Relaxed structures from a DFT study of Al at the Σ5 (310)[001] symmetric tilt grain boundary in bcc Mo

They can include metastable forms and reference structures, such as a clean host or a free molecule. Learned potentials proposed many of the starting structures, and made any amorphous part.

A periodic cell (AlMo129), relaxed in r2SCAN with the first 15 atoms held:
130
Lattice="7.8769 4.9818 0 -7.8769 4.9818 0 0 0 26.3914" pbc="T T T"
Mo -4.726 4.444 0
Mo -1.575 4.444 0
Mo 1.575 4.444 0
Mo 4.726 4.444 0
Mo 0 9.426 0
Mo -1.998 1.502 1.194
Mo 1.153 1.502 1.194
Mo -3.573 6.484 1.194
Mo -0.422 6.484 1.194
Mo 2.728 6.484 1.194
Mo -1.153 1.502 25.198
Mo 1.998 1.502 25.198
Mo -2.728 6.484 25.198
Mo 0.422 6.484 25.198
Mo 3.573 6.484 25.198
Mo -3.469 3.499 2.114
Mo -0.319 3.499 2.115
Mo 2.832 3.5 2.115
Mo -1.894 8.481 2.114
Mo 1.257 8.482 2.116
Mo -0.337 0.49 3.112
Mo -5.063 5.472 3.106
Mo -1.913 5.473 3.114
Mo 1.237 5.471 3.106
Mo 4.389 5.47 3.113
Mo -1.904 2.5 4.116
Mo 1.246 2.501 4.117
Mo -3.48 7.48 4.119
Mo -0.33 7.48 4.117
Mo 2.822 7.483 4.118
Mo -6.631 4.487 5.106
Mo -3.48 4.486 5.101
Mo -0.328 4.487 5.102
Mo 2.825 4.486 5.106
Mo 5.974 4.484 5.101
Mo -0.33 1.495 6.096
Mo -5.052 6.475 6.091
Mo -1.905 6.48 6.108
Mo 1.242 6.475 6.087
Mo 4.395 6.477 6.097
Mo -5.055 3.492 7.107
Mo -1.906 3.496 7.102
Mo 1.247 3.493 7.109
Mo 4.397 3.491 7.097
Mo -0.332 8.471 7.092
Mo -6.626 5.484 8.097
Mo -3.48 5.485 8.092
Mo -0.325 5.485 8.094
Mo 2.822 5.484 8.098
Mo 5.973 5.49 8.09
Mo -3.476 2.494 9.08
Mo -0.327 2.496 9.084
Mo 2.819 2.482 9.077
Mo -1.909 7.484 9.122
Mo 1.252 7.458 9.068
Mo -0.307 9.499 10.037
Mo -5.05 4.501 10.086
Mo -1.911 4.483 10.09
Mo 1.244 4.493 10.09
Mo 4.379 4.507 10.069
Mo -1.886 1.456 11.101
Mo 1.26 1.497 11.097
Mo -3.47 6.45 11.082
Mo -0.306 6.46 11.068
Mo 2.832 6.472 11.09
Al -1.921 8.48 11.949
Mo -3.575 3.466 12
Mo -0.414 3.487 12
Mo 2.766 3.478 11.997
Mo 1.132 8.472 11.988
Mo -0.017 0.514 13.193
Mo -4.712 5.509 13.2
Mo -1.571 5.529 13.185
Mo 1.573 5.504 13.2
Mo 4.72 5.503 13.235
Mo -2.73 3.474 14.382
Mo 0.416 3.461 14.385
Mo 3.568 3.463 14.389
Mo -1.167 8.426 14.413
Mo 2.005 8.44 14.376
Mo -1.269 1.473 15.306
Mo 1.882 1.463 15.303
Mo -2.842 6.446 15.318
Mo 0.315 6.454 15.301
Mo 3.469 6.454 15.298
Mo -4.401 4.482 16.301
Mo -1.241 4.482 16.305
Mo 1.908 4.482 16.299
Mo 5.061 4.476 16.306
Mo 0.319 9.456 16.293
Mo -2.826 2.473 17.308
Mo 0.326 2.468 17.308
Mo 3.476 2.473 17.315
Mo -1.249 7.455 17.319
Mo 1.898 7.459 17.313
Mo -5.973 5.475 18.296
Mo -2.821 5.471 18.298
Mo 0.328 5.471 18.297
Mo 3.479 5.472 18.291
Mo 6.627 5.472 18.294
Mo -4.399 3.482 19.288
Mo -1.249 3.481 19.288
Mo 1.902 3.484 19.289
Mo 5.055 3.48 19.29
Mo 0.329 8.464 19.284
Mo 0.327 1.484 20.298
Mo -4.401 6.465 20.296
Mo -1.248 6.465 20.299
Mo 1.902 6.465 20.298
Mo 5.052 6.466 20.297
Mo -5.972 4.476 21.29
Mo -2.821 4.475 21.291
Mo 0.329 4.476 21.29
Mo 3.478 4.476 21.29
Mo 6.63 4.476 21.291
Mo -1.246 2.493 22.275
Mo 1.904 2.493 22.274
Mo -2.821 7.474 22.274
Mo 0.33 7.475 22.274
Mo 3.48 7.474 22.274
Mo 0.336 0.485 23.28
Mo -4.39 5.467 23.281
Mo -1.239 5.467 23.281
Mo 1.912 5.467 23.28
Mo 5.062 5.467 23.282
Mo -2.833 3.497 24.28
Mo 0.318 3.497 24.28
Mo 3.47 3.497 24.279
Mo -1.257 8.479 24.281
Mo 1.893 8.478 24.28

A periodic cell (AlMo129), relaxed in r2SCAN with the first 15 atoms held:
130
Lattice="7.8769 4.9818 0 -7.8769 4.9818 0 0 0 26.3914" pbc="T T T"
Mo -4.726 4.444 0
Mo -1.575 4.444 0
Mo 1.575 4.444 0
Mo 4.726 4.444 0
Mo 0 9.426 0
Mo -1.998 1.502 1.194
Mo 1.153 1.502 1.194
Mo -3.573 6.484 1.194
Mo -0.422 6.484 1.194
Mo 2.728 6.484 1.194
Mo -1.153 1.502 25.198
Mo 1.998 1.502 25.198
Mo -2.728 6.484 25.198
Mo 0.422 6.484 25.198
Mo 3.573 6.484 25.198
Mo -3.469 3.497 2.113
Mo -0.319 3.497 2.114
Mo 2.831 3.498 2.113
Mo -1.895 8.479 2.112
Mo 1.257 8.48 2.114
Mo -0.337 0.486 3.11
Mo -5.063 5.469 3.111
Mo -1.913 5.468 3.11
Mo 1.239 5.468 3.11
Mo 4.389 5.468 3.112
Mo -1.905 2.495 4.116
Mo 1.246 2.495 4.116
Mo -3.481 7.477 4.118
Mo -0.328 7.477 4.118
Mo 2.823 7.477 4.115
Mo -6.63 4.482 5.101
Mo -3.479 4.48 5.101
Mo -0.328 4.479 5.101
Mo 2.823 4.481 5.102
Mo 5.973 4.48 5.101
Mo -0.331 1.488 6.094
Mo -5.057 6.473 6.095
Mo -1.906 6.47 6.091
Mo 1.244 6.47 6.093
Mo 4.395 6.47 6.095
Mo -5.057 3.487 7.096
Mo -1.905 3.488 7.107
Mo 1.243 3.488 7.101
Mo 4.396 3.487 7.105
Mo -0.331 8.469 7.103
Mo -6.632 5.478 8.1
Mo -3.478 5.475 8.088
Mo -0.327 5.476 8.089
Mo 2.824 5.478 8.103
Mo 5.975 5.479 8.098
Mo -3.48 2.477 9.078
Mo -0.324 2.479 9.078
Mo 2.823 2.482 9.085
Mo -1.9 7.463 9.069
Mo 1.253 7.462 9.072
Mo -5.069 4.479 10.078
Mo -1.915 4.489 10.092
Mo 1.24 4.49 10.089
Mo 4.394 4.496 10.09
Mo -0.34 9.474 10.088
Mo -0.306 6.473 11.05
Mo -1.888 1.475 11.098
Mo 1.253 1.474 11.087
Mo -3.48 6.455 11.054
Mo 2.846 6.466 11.102
Mo -3.558 3.479 12.004
Mo -0.396 3.467 11.983
Mo 2.733 3.479 12.006
Mo -2.003 8.43 12.005
Mo 1.153 8.446 11.999
Mo 0.015 0.517 13.199
Mo -4.698 5.491 13.193
Mo 1.553 5.491 13.199
Mo 4.717 5.498 13.19
Al -1.575 5.573 13.195
Mo -2.752 3.468 14.41
Mo 0.409 3.478 14.389
Mo 3.576 3.462 14.395
Mo -1.144 8.429 14.389
Mo 1.997 8.46 14.387
Mo -1.26 1.475 15.293
Mo 1.884 1.485 15.291
Mo -2.84 6.474 15.342
Mo 0.333 6.456 15.337
Mo 3.477 6.457 15.303
Mo -4.391 4.493 16.303
Mo -1.235 4.491 16.301
Mo 1.918 4.482 16.313
Mo 5.065 4.495 16.304
Mo 0.332 9.481 16.301
Mo -2.826 2.481 17.313
Mo 0.331 2.479 17.313
Mo 3.474 2.482 17.32
Mo -1.249 7.465 17.323
Mo 1.905 7.465 17.306
Mo -5.972 5.48 18.29
Mo -2.821 5.478 18.305
Mo 0.329 5.476 18.306
Mo 3.483 5.479 18.294
Mo 6.63 5.481 18.295
Mo -4.395 3.489 19.291
Mo -1.247 3.49 19.285
Mo 1.905 3.489 19.296
Mo 5.057 3.488 19.288
Mo 0.33 8.471 19.286
Mo 0.33 1.488 20.296
Mo -4.396 6.472 20.299
Mo -1.245 6.471 20.301
Mo 1.904 6.474 20.297
Mo 5.055 6.47 20.298
Mo -5.971 4.482 21.29
Mo -2.82 4.478 21.291
Mo 0.33 4.479 21.291
Mo 3.481 4.482 21.291
Mo 6.632 4.48 21.292
Mo -1.245 2.495 22.275
Mo 1.905 2.495 22.277
Mo -2.821 7.477 22.275
Mo 0.331 7.478 22.274
Mo 3.482 7.478 22.277
Mo 0.337 0.487 23.28
Mo -4.39 5.469 23.281
Mo -1.239 5.468 23.282
Mo 1.911 5.468 23.281
Mo 5.062 5.468 23.282
Mo -2.832 3.497 24.28
Mo 0.318 3.497 24.28
Mo 3.469 3.497 24.279
Mo -1.255 8.479 24.282
Mo 1.895 8.479 24.279

A periodic cell (AlMo129), relaxed in r2SCAN with the first 15 atoms held:
130
Lattice="7.8769 4.9818 0 -7.8769 4.9818 0 0 0 26.3914" pbc="T T T"
Mo -4.726 4.444 0
Mo -1.575 4.444 0
Mo 1.575 4.444 0
Mo 4.726 4.444 0
Mo 0 9.426 0
Mo -1.998 1.502 1.194
Mo 1.153 1.502 1.194
Mo -3.573 6.484 1.194
Mo -0.422 6.484 1.194
Mo 2.728 6.484 1.194
Mo -1.153 1.502 25.198
Mo 1.998 1.502 25.198
Mo -2.728 6.484 25.198
Mo 0.422 6.484 25.198
Mo 3.573 6.484 25.198
Mo -3.471 3.496 2.115
Mo -0.321 3.496 2.109
Mo 2.831 3.496 2.115
Mo -1.895 8.479 2.114
Mo 1.256 8.478 2.107
Mo -0.338 0.485 3.112
Mo -5.065 5.465 3.111
Mo -1.913 5.466 3.112
Mo 1.239 5.468 3.111
Mo 4.389 5.466 3.111
Mo -1.903 2.494 4.115
Mo 1.25 2.494 4.119
Mo -3.481 7.475 4.116
Mo -0.332 7.475 4.121
Mo 2.822 7.476 4.116
Mo -6.626 4.477 5.095
Mo -3.478 4.482 5.108
Mo -0.331 4.476 5.096
Mo 2.821 4.478 5.104
Mo 5.973 4.478 5.103
Mo -0.329 1.484 6.1
Mo -5.055 6.467 6.085
Mo -1.905 6.467 6.089
Mo 1.245 6.466 6.099
Mo 4.395 6.468 6.094
Mo -5.058 3.484 7.097
Mo -1.903 3.484 7.092
Mo 1.246 3.483 7.102
Mo 4.396 3.487 7.096
Mo -0.328 8.464 7.103
Mo -6.632 5.466 8.086
Mo -3.476 5.484 8.125
Mo -0.317 5.465 8.09
Mo 2.827 5.48 8.103
Mo 5.973 5.483 8.097
Mo -3.479 2.455 9.082
Mo -0.334 2.475 9.079
Mo 2.801 2.49 9.051
Mo -1.875 7.476 9.051
Mo 1.253 7.454 9.08
Mo -1.884 4.449 10.051
Mo -5.078 4.457 10.062
Mo 1.251 4.494 10.095
Mo 4.387 4.451 10.1
Mo -0.332 9.478 10.092
Al -3.456 6.43 11.037
Mo -1.878 1.473 11.089
Mo 1.311 1.473 11.08
Mo -0.369 6.464 11.088
Mo 2.833 6.466 11.104
Mo -3.539 3.53 11.976
Mo -0.402 3.469 11.995
Mo 2.727 3.472 12.018
Mo -1.992 8.48 12.028
Mo 1.156 8.453 12.003
Mo -0.018 0.542 13.179
Mo -4.735 5.537 13.246
Mo -1.565 5.481 13.21
Mo 1.577 5.513 13.206
Mo 4.727 5.532 13.191
Mo -2.734 3.458 14.39
Mo 0.418 3.478 14.392
Mo 3.569 3.496 14.402
Mo -1.147 8.453 14.385
Mo 1.999 8.478 14.379
Mo -1.258 1.477 15.317
Mo 1.894 1.484 15.306
Mo -2.836 6.466 15.294
Mo 0.317 6.462 15.312
Mo 3.465 6.468 15.307
Mo -4.389 4.495 16.308
Mo -1.245 4.492 16.306
Mo 1.908 4.495 16.309
Mo 5.064 4.493 16.311
Mo 0.337 9.478 16.308
Mo -2.824 2.483 17.316
Mo 0.326 2.486 17.316
Mo 3.478 2.485 17.311
Mo -1.249 7.464 17.311
Mo 1.902 7.468 17.31
Mo -5.973 5.481 18.296
Mo -2.823 5.481 18.293
Mo 0.327 5.482 18.3
Mo 3.479 5.482 18.298
Mo 6.629 5.48 18.302
Mo -4.399 3.491 19.291
Mo -1.247 3.49 19.289
Mo 1.904 3.491 19.291
Mo 5.055 3.49 19.29
Mo 0.328 8.472 19.289
Mo 0.328 1.49 20.299
Mo -4.397 6.473 20.299
Mo -1.246 6.472 20.298
Mo 1.904 6.473 20.298
Mo 5.055 6.473 20.3
Mo -5.972 4.482 21.291
Mo -2.821 4.482 21.291
Mo 0.33 4.481 21.292
Mo 3.481 4.483 21.292
Mo 6.632 4.481 21.292
Mo -1.245 2.497 22.275
Mo 1.905 2.497 22.275
Mo -2.821 7.479 22.276
Mo 0.33 7.478 22.274
Mo 3.481 7.48 22.276
Mo 0.337 0.487 23.282
Mo -4.389 5.47 23.282
Mo -1.239 5.469 23.281
Mo 1.911 5.47 23.281
Mo 5.062 5.47 23.282
Mo -2.832 3.498 24.281
Mo 0.318 3.498 24.281
Mo 3.468 3.498 24.28
Mo -1.258 8.48 24.28
Mo 1.894 8.479 24.281

A periodic cell (AlMo129), relaxed in r2SCAN with the first 15 atoms held:
130
Lattice="7.8769 4.9818 0 -7.8769 4.9818 0 0 0 26.3914" pbc="T T T"
Mo -4.726 4.444 0
Mo -1.575 4.444 0
Mo 1.575 4.444 0
Mo 4.726 4.444 0
Mo 0 9.426 0
Mo -1.998 1.502 1.194
Mo 1.153 1.502 1.194
Mo -3.573 6.484 1.194
Mo -0.422 6.484 1.194
Mo 2.728 6.484 1.194
Mo -1.153 1.502 25.198
Mo 1.998 1.502 25.198
Mo -2.728 6.484 25.198
Mo 0.422 6.484 25.198
Mo 3.573 6.484 25.198
Mo -3.471 3.501 2.116
Mo -0.321 3.497 2.112
Mo 2.83 3.5 2.115
Mo -1.896 8.48 2.117
Mo 1.256 8.479 2.117
Mo -0.338 0.488 3.111
Mo -5.067 5.472 3.117
Mo -1.915 5.47 3.112
Mo 1.236 5.468 3.113
Mo 4.39 5.471 3.114
Mo -1.908 2.497 4.121
Mo 1.244 2.496 4.121
Mo -3.48 7.478 4.115
Mo -0.333 7.483 4.126
Mo 2.814 7.479 4.114
Mo -6.636 4.48 5.099
Mo -3.484 4.48 5.11
Mo -0.332 4.482 5.103
Mo 2.819 4.482 5.109
Mo 5.972 4.48 5.1
Mo -0.335 1.491 6.09
Mo -5.059 6.473 6.099
Mo -1.91 6.472 6.092
Mo 1.243 6.474 6.095
Mo 4.39 6.471 6.098
Mo -5.058 3.482 7.098
Mo -1.909 3.499 7.106
Mo 1.24 3.498 7.103
Mo 4.385 3.484 7.097
Mo -0.337 8.476 7.135
Mo -6.617 5.495 8.075
Mo -3.48 5.482 8.1
Mo -0.332 5.461 8.098
Mo 2.812 5.479 8.098
Mo 5.94 5.498 8.062
Mo -0.333 2.44 9.101
Mo -3.482 2.492 9.081
Mo 2.811 2.489 9.086
Mo -1.936 7.437 9.058
Mo 1.259 7.449 9.07
Mo -5.106 4.492 10.082
Mo -1.923 4.497 10.09
Mo 1.243 4.493 10.088
Mo 4.431 4.495 10.085
Al -0.359 9.477 10.051
Mo -1.905 1.51 11.107
Mo 1.269 1.496 11.109
Mo -3.472 6.461 11.089
Mo -0.331 6.498 11.059
Mo 2.827 6.463 11.082
Mo -3.577 3.48 11.995
Mo -0.413 3.501 12
Mo 2.736 3.488 11.999
Mo 1.175 8.427 12.016
Mo -2.011 8.453 12.022
Mo 0 0.514 13.172
Mo -4.725 5.522 13.198
Mo -1.571 5.527 13.191
Mo 1.584 5.52 13.192
Mo 4.731 5.514 13.194
Mo -2.72 3.476 14.38
Mo 0.436 3.471 14.383
Mo 3.58 3.466 14.388
Mo -1.156 8.447 14.389
Mo 2.002 8.451 14.377
Mo -1.253 1.473 15.291
Mo 1.896 1.468 15.304
Mo -2.828 6.456 15.311
Mo 0.324 6.457 15.309
Mo 3.476 6.455 15.309
Mo -4.384 4.486 16.306
Mo -1.234 4.484 16.298
Mo 1.916 4.486 16.304
Mo 5.068 4.489 16.306
Mo 0.341 9.469 16.302
Mo -2.816 2.479 17.309
Mo 0.333 2.477 17.308
Mo 3.484 2.478 17.312
Mo -1.242 7.459 17.31
Mo 1.91 7.46 17.31
Mo -5.968 5.476 18.296
Mo -2.817 5.475 18.296
Mo 0.334 5.474 18.296
Mo 3.485 5.475 18.296
Mo 6.635 5.476 18.292
Mo -4.392 3.485 19.288
Mo -1.241 3.486 19.286
Mo 1.908 3.486 19.288
Mo 5.059 3.486 19.288
Mo 0.334 8.467 19.286
Mo 0.333 1.486 20.297
Mo -4.393 6.468 20.296
Mo -1.242 6.468 20.297
Mo 1.908 6.468 20.297
Mo 5.059 6.469 20.296
Mo -5.967 4.478 21.289
Mo -2.817 4.479 21.29
Mo 0.334 4.478 21.289
Mo 3.485 4.479 21.29
Mo 6.635 4.479 21.289
Mo -1.243 2.495 22.273
Mo 1.907 2.494 22.274
Mo -2.818 7.477 22.274
Mo 0.333 7.477 22.273
Mo 3.483 7.476 22.274
Mo 0.338 0.486 23.281
Mo -4.388 5.468 23.28
Mo -1.237 5.468 23.28
Mo 1.913 5.468 23.281
Mo 5.065 5.469 23.28
Mo -2.831 3.498 24.279
Mo 0.32 3.497 24.279
Mo 3.47 3.498 24.28
Mo -1.256 8.48 24.28
Mo 1.894 8.479 24.28

A periodic cell (AlMo130), relaxed in r2SCAN with the first 15 atoms held:
131
Lattice="7.8769 4.9818 0 -7.8769 4.9818 0 0 0 26.3914" pbc="T T T"
Mo -4.726 4.444 0
Mo -1.575 4.444 0
Mo 1.575 4.444 0
Mo 4.726 4.444 0
Mo 0 9.426 0
Mo -1.998 1.502 1.194
Mo 1.153 1.502 1.194
Mo -3.573 6.484 1.194
Mo -0.422 6.484 1.194
Mo 2.728 6.484 1.194
Mo -1.153 1.502 25.198
Mo 1.998 1.502 25.198
Mo -2.728 6.484 25.198
Mo 0.422 6.484 25.198
Mo 3.573 6.484 25.198
Mo -3.456 3.497 2.099
Mo -0.306 3.496 2.098
Mo 2.844 3.497 2.099
Mo -1.881 8.478 2.097
Mo 1.27 8.479 2.096
Mo -0.322 0.487 3.095
Mo -5.048 5.468 3.091
Mo -1.896 5.467 3.095
Mo 1.254 5.468 3.094
Mo 4.405 5.468 3.093
Mo -1.882 2.497 4.095
Mo 1.271 2.498 4.093
Mo -3.455 7.479 4.092
Mo -0.305 7.478 4.095
Mo 2.845 7.48 4.095
Mo -6.601 4.479 5.069
Mo -3.448 4.483 5.076
Mo -0.3 4.483 5.075
Mo 2.852 4.484 5.074
Mo 6.003 4.483 5.072
Mo -0.294 1.493 6.06
Mo -5.019 6.47 6.051
Mo -1.867 6.475 6.062
Mo 1.28 6.474 6.065
Mo 4.43 6.477 6.059
Mo -5.017 3.492 7.068
Mo -1.863 3.496 7.067
Mo 1.284 3.491 7.061
Mo 4.441 3.493 7.054
Mo -0.288 8.469 7.067
Mo -6.58 5.472 8.032
Mo 6.032 5.491 8.05
Mo -3.429 5.481 8.057
Mo -0.282 5.482 8.065
Mo 2.867 5.493 8.056
Mo -3.428 2.49 9.038
Mo -0.279 2.49 9.03
Mo 2.886 2.483 8.989
Mo -1.84 7.461 9.037
Mo 1.299 7.466 9.047
Mo -4.995 4.478 10.043
Mo 1.294 4.499 10.023
Mo 4.5 4.534 9.978
Mo -0.275 9.461 10.043
Mo -1.858 4.489 10.053
Mo 1.323 1.441 10.902
Mo -3.392 6.442 11.035
Mo -1.826 1.491 11.065
Mo -0.262 6.457 11.072
Mo 2.864 6.49 11.063
Mo 3.049 3.608 11.747
Mo -3.499 3.455 11.974
Mo -0.368 3.507 11.969
Mo -1.907 8.451 11.969
Mo 1.208 8.454 11.982
Mo -0.055 0.46 13.228
Al 1.578 2.396 13.196
Mo -4.661 5.443 13.163
Mo 1.582 5.385 13.194
Mo -1.591 5.54 13.198
Mo 4.753 5.539 13.191
Mo -2.81 3.469 14.424
Mo 3.525 3.507 14.425
Mo -1.22 8.437 14.419
Mo 1.951 8.452 14.413
Mo 0.112 3.61 14.648
Mo -2.893 6.475 15.328
Mo 0.294 6.492 15.329
Mo 3.421 6.459 15.321
Mo -1.326 1.462 15.356
Mo 1.835 1.443 15.49
Mo -4.446 4.482 16.35
Mo 5.013 4.492 16.339
Mo 0.273 9.464 16.349
Mo -1.344 4.539 16.414
Mo 1.862 4.503 16.371
Mo 1.859 7.47 17.346
Mo -2.879 2.483 17.355
Mo 0.274 2.485 17.403
Mo 3.437 2.494 17.362
Mo -1.291 7.475 17.354
Mo -2.876 5.494 18.345
Mo 0.289 5.496 18.337
Mo 3.44 5.485 18.329
Mo 6.586 5.485 18.337
Mo -6.016 5.475 18.362
Mo -4.436 3.489 19.325
Mo -1.287 3.496 19.338
Mo 1.869 3.494 19.331
Mo 5.017 3.5 19.326
Mo 0.294 8.476 19.324
Mo 0.295 1.491 20.341
Mo -4.43 6.477 20.331
Mo -1.277 6.479 20.333
Mo 1.873 6.476 20.327
Mo 5.019 6.478 20.329
Mo -5.996 4.481 21.324
Mo -2.847 4.484 21.321
Mo 0.305 4.486 21.319
Mo 3.457 4.484 21.317
Mo 6.606 4.484 21.318
Mo -1.268 2.499 22.302
Mo 1.883 2.5 22.301
Mo -2.842 7.481 22.298
Mo 0.309 7.481 22.297
Mo 3.458 7.48 22.297
Mo 0.324 0.487 23.301
Mo -4.402 5.471 23.298
Mo -1.253 5.47 23.299
Mo 1.898 5.471 23.298
Mo 5.048 5.469 23.297
Mo -2.844 3.497 24.298
Mo 0.306 3.498 24.296
Mo 3.457 3.497 24.297
Mo -1.27 8.479 24.295
Mo 1.881 8.479 24.298

A periodic cell (AlMo130), relaxed in r2SCAN with the first 15 atoms held:
131
Lattice="7.8769 4.9818 0 -7.8769 4.9818 0 0 0 26.3914" pbc="T T T"
Mo -4.726 4.444 0
Mo -1.575 4.444 0
Mo 1.575 4.444 0
Mo 4.726 4.444 0
Mo 0 9.426 0
Mo -1.998 1.502 1.194
Mo 1.153 1.502 1.194
Mo -3.573 6.484 1.194
Mo -0.422 6.484 1.194
Mo 2.728 6.484 1.194
Mo -1.153 1.502 25.198
Mo 1.998 1.502 25.198
Mo -2.728 6.484 25.198
Mo 0.422 6.484 25.198
Mo 3.573 6.484 25.198
Mo -3.498 3.486 2.097
Mo -0.348 3.487 2.101
Mo 2.803 3.487 2.097
Mo -1.923 8.469 2.098
Mo 1.228 8.469 2.098
Mo -0.384 0.47 3.092
Mo -5.11 5.453 3.088
Mo -1.959 5.454 3.089
Mo 1.192 5.454 3.093
Mo 4.343 5.452 3.093
Mo -1.974 2.476 4.095
Mo 1.177 2.477 4.095
Mo -3.549 7.456 4.097
Mo -0.398 7.456 4.096
Mo 2.753 7.455 4.096
Mo -6.716 4.454 5.067
Mo -3.564 4.45 5.064
Mo -0.413 4.454 5.074
Mo 2.737 4.455 5.072
Mo 5.888 4.459 5.072
Mo -0.437 1.458 6.067
Mo -5.162 6.437 6.055
Mo -2.008 6.441 6.055
Mo 1.142 6.441 6.062
Mo 4.292 6.439 6.065
Mo -5.185 3.443 7.066
Mo -2.037 3.455 7.067
Mo 1.114 3.461 7.066
Mo 4.271 3.454 7.066
Mo -0.455 8.425 7.067
Mo -6.781 5.429 8.023
Mo -3.621 5.423 8.011
Mo -0.463 5.427 8.058
Mo 2.688 5.43 8.059
Mo 5.829 5.438 8.054
Mo -3.637 2.433 9.043
Mo 2.648 2.45 8.998
Mo -0.509 2.457 9.032
Mo -2.054 7.429 9.014
Mo 1.091 7.413 9.034
Mo -5.279 4.391 10.026
Mo -0.507 9.4 10.044
Mo -2.107 4.42 10.056
Mo 4.247 4.423 10.056
Mo 1.087 4.451 10.077
Mo -3.751 6.378 10.839
Mo 0.987 1.499 10.889
Mo -2.066 1.452 11.02
Mo -0.5 6.355 11.007
Mo 2.709 6.383 11.022
Mo 2.674 3.38 12.038
Mo -0.65 3.527 12.047
Mo 0.938 8.313 12.048
Mo -2.102 8.368 12.02
Mo -3.836 3.424 12.071
Al -5.499 5.498 12.719
Mo -0.208 0.553 13.1
Mo 4.763 5.545 13.194
Mo 1.83 5.559 13.28
Mo -3.169 6.124 13.261
Mo -0.776 5.807 13.52
Mo 0.607 3.451 14.384
Mo 3.707 3.524 14.44
Mo -2.516 3.602 14.352
Mo -1.104 8.521 14.441
Mo 2.162 8.552 14.421
Mo 2.112 1.507 15.293
Mo -1.122 1.556 15.321
Mo 3.644 6.56 15.344
Mo 0.576 6.582 15.499
Mo -2.579 6.532 15.615
Mo -4.196 4.545 16.332
Mo 0.502 9.559 16.318
Mo -1.028 4.507 16.378
Mo 2.078 4.538 16.351
Mo 5.2 4.562 16.37
Mo -2.664 2.544 17.341
Mo 0.489 2.525 17.342
Mo 3.613 2.544 17.389
Mo -1.065 7.542 17.418
Mo 2.077 7.532 17.372
Mo -5.833 5.53 18.323
Mo 3.62 5.534 18.341
Mo 6.769 5.537 18.324
Mo -2.678 5.509 18.393
Mo 0.48 5.514 18.368
Mo -4.269 3.532 19.323
Mo -1.121 3.524 19.334
Mo 2.025 3.525 19.328
Mo 5.174 3.534 19.342
Mo 0.461 8.524 19.335
Mo 0.431 1.525 20.326
Mo -4.298 6.504 20.339
Mo -1.145 6.505 20.345
Mo 2.008 6.506 20.338
Mo 5.158 6.508 20.326
Mo -5.889 4.51 21.316
Mo -2.737 4.502 21.332
Mo 0.416 4.505 21.326
Mo 3.564 4.51 21.321
Mo 6.715 4.512 21.319
Mo -1.178 2.516 22.298
Mo 1.972 2.517 22.298
Mo -2.754 7.5 22.302
Mo 0.399 7.503 22.301
Mo 3.549 7.501 22.297
Mo 0.381 0.502 23.296
Mo -4.346 5.484 23.301
Mo -1.194 5.482 23.302
Mo 1.957 5.483 23.3
Mo 5.108 5.484 23.295
Mo -2.807 3.502 24.298
Mo 0.344 3.502 24.295
Mo 3.496 3.505 24.293
Mo -1.23 8.487 24.294
Mo 1.92 8.486 24.291
